Relaxed crystal structures

Rb3FeO3 (C2/m), relaxed in r2SCAN+U:
{"group": "C2/m", "cell": {"a": 7.442, "b": 11.499, "c": 6.794, "beta": 103.62}, "sites": [["Rb", "4g", 0, 0.1899, 0], ["Rb", "4h", 0, 0.2632, 0.5], ["Rb", "4i", 0.3725, 0, 0.1524], ["Fe", "4i", 0.1643, 0, 0.6449], ["O", "4i", 0.0965, 0, 0.3481], ["O", "8j", 0.2144, 0.3672, 0.2351]]}
